Relaxed structures from a DFT study of an O vacancy near the interface of monoclinic HfO2(001) on amorphous SiO2

They can include metastable forms and reference structures, such as a clean host or a free molecule. Learned potentials proposed many of the starting structures, and made any amorphous part.

A periodic cell (Hf100O355Si78, charge -1, net moment 1 μB), relaxed in HSE06:
533
Lattice="11.5873 11.5557 0 -11.3424 11.5557 0 0 0 26.6217" pbc="T T T"
O -0.959 1.829 0.116
O 0.535 4.083 0.068
O 2.875 8.633 0.092
O -3.513 8.849 0.119
O 7.937 8.83 0.117
O -8.005 11.324 0.098
O 3.456 11.329 0.073
O -0.843 13.395 0.109
O 0.655 15.642 0.058
O 3 20.203 0.094
O 1.156 6.739 0.186
O 1.303 18.293 0.214
O -5.165 15.705 0.315
O 6.288 15.719 0.316
O -1.821 5.301 0.542
O 0.586 9.321 0.461
O -8.56 13.853 0.515
O 2.911 13.863 0.516
O -1.7 16.858 0.525
O 0.712 20.866 0.522
O -3.883 11.827 0.618
O 7.575 11.817 0.631
Hf -5.768 11.41 0.69
Hf 5.68 11.407 0.702
O -5.992 7.03 0.759
O 5.421 7.022 0.809
Hf 3.507 6.779 1.005
Hf -1.446 9.025 0.977
Hf 3.686 18.351 0.951
Hf -1.35 20.572 0.987
Hf 0.791 2.239 1.234
Hf 0.91 13.79 1.229
Hf -3.7 4.498 1.26
Hf -3.574 16.047 1.266
Hf 9.243 12.349 1.414
Hf -2.215 12.352 1.415
Hf -6.599 14.749 1.403
Hf 4.857 14.76 1.397
Hf 2.405 10.103 1.538
Hf 0.156 5.607 1.604
Hf -9.057 10.102 1.559
Hf 0.256 17.144 1.593
Hf -4.624 7.997 1.691
Hf 6.802 7.997 1.701
O 3.639 4.882 1.767
O -10.142 11.873 1.786
O 1.321 11.88 1.762
O -3.019 14.246 1.83
O 8.443 14.25 1.817
O 3.746 16.472 1.76
O -5.595 9.737 1.898
O 5.858 9.747 1.906
O -0.82 7.367 2.016
O -0.712 18.91 2.01
O -1.347 10.698 2.396
O 10.128 10.695 2.401
O -5.864 12.999 2.367
O 5.607 13.018 2.365
O -3.699 6.175 2.481
O 1.04 15.335 2.548
O -3.594 17.729 2.47
O 0.911 3.781 2.553
O -8.173 8.357 2.568
O 3.307 8.399 2.569
O -0.638 1.748 2.745
O -2.834 8.67 2.736
O 8.619 8.67 2.726
O -0.512 13.297 2.744
O 1.746 6.289 2.77
O -7.603 10.96 2.787
O 3.852 10.995 2.755
O -5.031 15.572 2.835
O 6.436 15.587 2.832
O 1.8 17.828 2.829
O 1.181 9.727 3.176
O -7.797 14.399 3.234
O 3.69 14.425 3.235
O -1.016 16.669 3.227
O -1.095 5.148 3.265
O -3.201 12.114 3.287
O 8.273 12.122 3.292
O 1.373 21.291 3.273
O -5.573 7.583 3.492
O 5.898 7.589 3.517
Hf 2.626 4.627 3.699
Hf -1.931 6.997 3.737
Hf 0.364 11.538 3.652
Hf -11.132 11.553 3.658
Hf -4.192 13.849 3.7
Hf 7.271 13.854 3.693
Hf 2.754 16.18 3.7
Hf -1.852 18.524 3.714
Hf -6.62 9.35 3.75
Hf 4.799 9.362 3.763
Hf -7.372 12.609 4.035
Hf 4.1 12.609 4.031
Hf -2.785 10.308 4.105
Hf 8.651 10.302 4.11
Hf 1.894 19.487 4.135
Hf -0.599 3.353 4.162
Hf -5.129 5.699 4.185
Hf 1.811 8.014 4.179
Hf -0.476 14.904 4.16
Hf -5.035 17.254 4.191
O -9.406 12.33 4.418
O 2.063 12.388 4.385
O -2.605 3.051 4.507
O 4.333 5.365 4.487
O -4.798 10.019 4.47
O 6.655 10.034 4.468
O -2.477 14.589 4.516
O 4.458 16.955 4.482
O -0.179 7.634 4.575
O -0.112 19.109 4.57
O 10.544 10.547 5.05
O -0.911 10.569 5.046
O -5.481 12.868 5.038
O 5.991 12.89 5.038
O 1.305 3.607 5.105
O -3.227 5.945 5.127
O 1.437 15.202 5.103
O -3.118 17.482 5.122
O 3.731 8.151 5.18
O -7.817 8.252 5.159
O -0.315 1.458 5.338
O 4.394 10.741 5.344
O -0.183 13.037 5.344
O 2.063 6.017 5.381
O -2.46 8.386 5.39
O -7.079 10.716 5.353
O -4.726 15.319 5.392
O 6.737 15.348 5.39
O 2.202 17.635 5.417
O -2.386 19.934 5.375
O -3.181 11.314 5.921
O 8.282 11.299 5.932
O -7.746 13.588 5.91
O 3.721 13.594 5.911
O 1.489 20.524 5.922
O -0.962 4.377 5.963
O -0.838 15.941 5.958
O -5.49 6.605 6.055
O 5.963 6.56 6.075
Hf 1.594 1.732 6.283
Hf -2.975 4.059 6.349
Hf -5.176 10.964 6.295
Hf 6.268 10.951 6.303
Hf 1.719 13.294 6.276
Hf -2.856 15.612 6.347
Hf -0.49 20.173 6.341
Hf 3.901 6.376 6.38
Hf -0.526 8.623 6.351
Hf 4.067 17.916 6.374
Hf 2.998 9.607 6.622
Hf -8.355 9.653 6.745
Hf -1.432 11.981 6.703
Hf 10.025 11.969 6.711
Hf -6.028 14.313 6.72
Hf 5.447 14.308 6.713
Hf 0.785 5.052 6.78
Hf -3.733 7.359 6.796
Hf 0.902 16.621 6.786
Hf -3.648 18.894 6.793
O -9.325 11.438 7.048
O 2.075 11.411 6.985
O 4.359 4.522 7.147
O -4.729 9.131 7.112
O 6.727 9.113 7.101
O -2.364 13.798 7.142
O 9.097 13.792 7.133
O 4.494 16.091 7.14
O -0.148 6.846 7.226
O -0.02 18.41 7.239
O -0.594 10.288 7.628
O -0.463 21.83 7.646
O 1.652 3.343 7.716
O -5.132 12.606 7.662
O 6.342 12.619 7.655
O 1.776 14.909 7.711
O -2.888 5.654 7.774
O -7.458 7.959 7.767
O 3.989 7.96 7.79
O -2.764 17.206 7.777
O -6.674 10.515 7.933
O 4.818 10.529 7.925
O 0.106 1.283 7.951
O 2.431 5.901 8.03
O 0.23 12.843 7.952
O -4.32 15.18 7.997
O 7.149 15.184 7.992
O 2.578 17.471 8.04
O -1.98 19.743 8.036
O -2.104 8.183 8.061
O 1.891 9.245 8.394
O -2.519 11.636 8.514
O 8.953 11.636 8.523
O -7.06 13.98 8.547
O 4.406 13.986 8.534
O 2.134 20.85 8.508
O -0.311 4.698 8.618
O -0.183 16.259 8.618
O -4.792 7.035 8.681
O 6.671 7.035 8.685
Hf 1.089 11.093 8.846
Hf -5.792 8.803 8.937
Hf 5.652 8.813 8.914
Hf -10.377 11.106 8.874
Hf -3.431 13.426 8.899
Hf 8.034 13.425 8.896
Hf 3.326 4.203 8.964
Hf 3.449 15.758 8.966
Hf -1.23 6.504 9.068
Hf -1.108 18.063 9.065
Hf -2.092 9.833 9.349
Hf -6.637 12.147 9.286
Hf 4.834 12.139 9.263
Hf 0.16 2.889 9.371
Hf -4.363 5.205 9.431
Hf 2.484 7.56 9.41
Hf 9.372 9.826 9.356
Hf 0.282 14.442 9.368
Hf -4.243 16.764 9.432
Hf 2.614 19.104 9.451
O 2.83 11.793 9.636
O -4.074 9.533 9.738
O 7.391 9.53 9.729
O -8.635 11.804 9.67
O -1.826 2.434 9.873
O 0.525 7.093 9.917
O -1.703 13.987 9.875
O -6.246 16.447 9.861
O 5.219 16.449 9.858
O 0.653 18.654 9.925
O -0.217 10.132 10.188
O 6.713 12.393 10.248
O -0.089 21.68 10.203
O 2.021 3.172 10.307
O -4.755 12.395 10.256
O 2.143 14.731 10.3
O -2.504 5.374 10.4
O -7.04 7.733 10.39
O 4.418 7.736 10.388
O -2.381 16.931 10.402
O 0.466 0.983 10.548
O -6.325 10.223 10.515
O 5.138 10.226 10.505
O 0.593 12.542 10.54
O -4.004 14.843 10.532
O 7.459 14.843 10.527
O 2.828 5.598 10.62
O 2.956 17.149 10.634
O -1.771 7.905 10.743
O -1.648 19.461 10.735
O 2.109 8.857 11.044
O -2.496 10.949 11.139
O 8.969 10.943 11.14
O -7.024 13.167 11.073
O 4.44 13.166 11.057
O 2.233 20.386 11.107
O -0.211 3.865 11.255
O -0.089 15.422 11.252
O -4.749 6.118 11.517
Hf -9.022 12.761 11.524
Hf 2.448 12.759 11.503
O -4.63 17.675 11.519
Hf -2.247 3.623 11.582
Hf 4.704 5.935 11.607
Hf 7.06 10.447 11.595
Hf -4.401 10.453 11.605
Hf -2.125 15.179 11.583
Hf 4.834 17.476 11.62
Hf 0.115 8.254 11.691
Hf 0.237 19.801 11.708
Hf -0.707 11.536 11.819
Hf 10.754 11.525 11.828
Hf 6.249 13.747 11.781
Hf -5.213 13.755 11.791
Hf -7.614 9.463 11.896
Hf 3.844 9.463 11.875
Hf 1.559 4.591 12.015
Hf 1.676 16.14 12.024
O 3.01 11.134 12.332
Hf -3.049 7.028 12.381
O -3.937 8.755 12.383
O 7.527 8.754 12.382
O -8.444 11.136 12.351
Hf -2.932 18.581 12.382
O -6.337 15.407 12.486
O 5.13 15.408 12.48
O 1.466 6.898 12.556
O 1.584 18.422 12.57
O -0.435 9.842 12.698
O -0.323 21.388 12.713
O 2.539 2.889 12.846
O -1.71 13.202 12.796
O 9.756 13.195 12.797
O 2.663 14.438 12.836
O -4.143 12.226 12.88
O 7.321 12.222 12.873
O -7.462 7.704 12.998
O 3.997 7.726 12.997
O -3.731 14.625 13.041
O 7.735 14.622 13.032
O -2.107 4.938 13.085
O -6.01 10.502 13.087
O 5.448 10.505 13.076
O 0.807 12.209 13.15
O -1.992 16.491 13.089
O -0.98 7.073 13.179
O -10.656 12.202 13.154
O -0.857 18.619 13.179
O 3.284 5.402 13.252
O 3.41 16.939 13.266
Si -7.347 14.658 13.537
Si 4.117 14.658 13.53
O 0.487 4.796 13.644
Si 2.712 6.891 13.577
O -6.571 13.15 13.609
O 4.903 13.155 13.59
Si -3.097 13.258 13.642
Si 8.365 13.254 13.636
Si 2.838 18.429 13.584
O 0.598 16.329 13.651
Si -0.872 5.582 13.93
Si -0.754 17.129 13.933
Si -6.314 11.602 14.234
Si 5.149 11.607 14.221
O 1.596 9.818 14.265
O 1.723 21.366 14.269
O -3.396 6.915 14.364
O -3.267 18.477 14.369
Si -10.644 11.269 14.461
Si 0.812 11.274 14.455
O -0.693 11.009 15.05
O -7.444 15.091 15.045
O 4.015 15.067 15.045
O 2.295 7.4 15.059
O -7.538 11.038 15.082
O 10.785 11.007 15.066
O 3.908 11.073 15.063
O 2.424 18.949 15.063
O -3.149 13.234 15.266
O 8.31 13.233 15.26
O -5.209 11.8 15.384
O 6.249 11.8 15.378
O -1.05 5.368 15.531
Si 1.613 8.795 15.532
O -0.93 16.923 15.535
Si 1.733 20.34 15.533
O -2.499 9.089 15.563
O 8.962 9.098 15.573
O -9.832 11.948 15.712
O 1.612 11.949 15.717
Si -3.24 7.644 15.771
Si -3.113 19.204 15.777
O 0.072 8.649 15.97
Si -1.116 9.766 16.008
O 0.189 20.185 15.956
Si -0.988 21.314 16.014
Si -4.457 12.938 16.228
Si 7.003 12.937 16.222
Si -8.571 11.109 16.301
Si 2.888 11.125 16.292
O 6.776 7.842 16.433
O -4.694 7.852 16.422
O -5.352 14.289 16.433
O 6.112 14.289 16.433
Si -6.743 15.133 16.483
Si 4.72 15.134 16.479
O -9.016 9.582 16.679
O 2.463 9.592 16.67
O 4.774 5.146 16.799
O 4.886 16.709 16.775
O -2.442 6.865 16.978
O -2.306 18.43 16.983
Si -1.211 5.829 17.067
Si -1.082 17.387 17.07
O -1.245 10.329 17.5
O 10.247 10.306 17.514
O -7.826 14.506 17.492
O 3.643 14.522 17.503
O 0.146 6.552 17.569
O -7.946 11.861 17.572
O 3.516 11.877 17.562
O 0.282 18.1 17.569
O -6.889 7.704 17.66
O 4.572 7.703 17.654
O -4.141 12.332 17.692
O 7.325 12.328 17.684
Si -5.38 8.313 17.789
Si 6.079 8.311 17.791
Si 4.194 6.147 17.935
O -5.147 9.899 17.88
O 6.312 9.898 17.874
Si 4.325 17.7 17.931
O 2.614 5.994 18.119
O 2.748 17.547 18.141
O -1.445 4.664 18.214
O -1.321 16.222 18.216
Si -8.277 13.237 18.364
Si 3.191 13.248 18.366
O 1.493 1.705 18.695
Si -4.435 11.087 18.714
Si 7.03 11.083 18.706
O 1.619 13.276 18.698
Si 1.195 6.364 18.771
Si 1.323 17.918 18.78
Si -1.406 10.593 19.068
Si 10.063 10.582 19.076
O -4.81 7.694 19.188
O 6.637 7.7 19.199
O 4.953 5.674 19.277
O 5.108 17.211 19.254
O -3 10.7 19.375
O 8.465 10.69 19.364
O -0.604 11.937 19.441
O 10.856 11.932 19.448
O 1.322 7.716 19.625
O 1.442 19.272 19.632
Si -0.754 4.375 19.685
O 0.652 5.177 19.721
O -7.375 13.287 19.685
O 4.096 13.288 19.684
Si -0.636 15.933 19.688
O 0.771 16.735 19.73
Si 0.506 13.026 19.85
Si 0.382 1.465 19.851
O -0.717 9.392 19.912
O -5.517 11.399 19.868
O 5.954 11.399 19.864
O -0.597 20.945 19.938
O -0.446 2.831 19.996
O -0.326 14.39 20.004
Si -5.322 6.433 20.057
Si 6.123 6.441 20.07
O -4.083 5.457 20.328
O -3.98 17.013 20.324
O 1.82 10.124 20.445
Si 0.725 8.921 20.489
O -9.645 10.122 20.458
Si 0.848 20.472 20.505
Si -6.528 12.353 20.682
Si 4.943 12.35 20.679
O -1.673 4.862 20.926
O -1.564 16.421 20.921
O -10.16 12.552 21.2
O 1.308 12.553 21.196
O -6.006 6.83 21.48
O 5.454 6.834 21.5
O 3.804 11.547 21.541
O -7.665 11.551 21.549
O -5.518 13.292 21.504
O 5.951 13.283 21.511
Si -3.136 5.014 21.558
Si -9.267 11.236 21.586
Si 2.201 11.235 21.577
Si -3.028 16.577 21.553
O 0.543 8.486 22.041
O -6.131 15.765 22.003
O 5.353 15.762 21.992
O 7.872 15.149 22.146
O -3.606 15.16 22.149
O 0.679 20.032 22.057
Si -5.107 14.568 22.379
Si 6.37 14.563 22.377
Si 5.028 5.713 22.589
Si 5.158 17.266 22.57
O -3.166 6.189 22.694
O -3.052 17.76 22.681
O -9.747 10.606 23.021
O 1.725 10.603 23.01
O 3.543 5.849 23.142
O 3.666 17.389 23.109
Si 0.754 9.331 23.403
Si 0.87 20.888 23.415
O -5.459 5.851 23.853
O -5.288 14.025 23.901
O 6.185 14.033 23.902
O -5.331 17.396 23.862
O -0.567 21.372 23.945
Si -4.06 6.608 23.998
O -0.673 9.816 23.956
Si -3.942 18.174 23.99
O -4.33 8.17 24.264
O 7.114 8.176 24.258
O -1.199 12.257 24.334
O 10.257 12.253 24.343
O -0.218 2.976 24.433
O 1.712 4.67 24.373
O -0.111 14.547 24.423
O 1.839 16.223 24.368
O -3.171 10.408 24.495
O 8.282 10.407 24.504
Si 3.217 5.177 24.591
O 1.354 8.396 24.572
O -7.81 12.986 24.595
O 3.656 13.005 24.588
Si 3.344 16.734 24.565
O 1.457 19.97 24.605
O -0.754 5.488 24.77
Si -1.647 10.768 24.806
Si 9.808 10.761 24.808
O -0.618 17.064 24.763
Si -6.535 13.985 24.908
Si 4.936 13.995 24.907
O -7.195 15.445 24.93
O 4.279 15.457 24.928
Si 0.337 4.352 25.082
Si 0.46 15.915 25.073
Si -0.363 1.603 25.221
Si -0.245 13.173 25.214
O -3.312 6.016 25.309
Si -4.176 9.417 25.305
Si 7.275 9.415 25.31
O -3.18 17.591 25.294
O -5.507 10.2 25.72
O 5.948 10.201 25.73
O -10.206 12.616 25.676
O 1.259 12.645 25.671
O 3.573 17.781 25.711
Si -1.774 6.206 25.791
O 3.438 6.198 25.758
Si -1.647 17.774 25.78
O -1.332 7.716 26.012
Si -8.573 12.648 25.989
Si 2.894 12.663 25.981
O -1.192 19.28 26.013
Si 1.385 8.214 26.174
Si 1.5 19.774 26.204
O -1.49 10.77 26.42
O 9.974 10.756 26.423
O -6.129 13.385 26.374
O 5.336 13.395 26.375
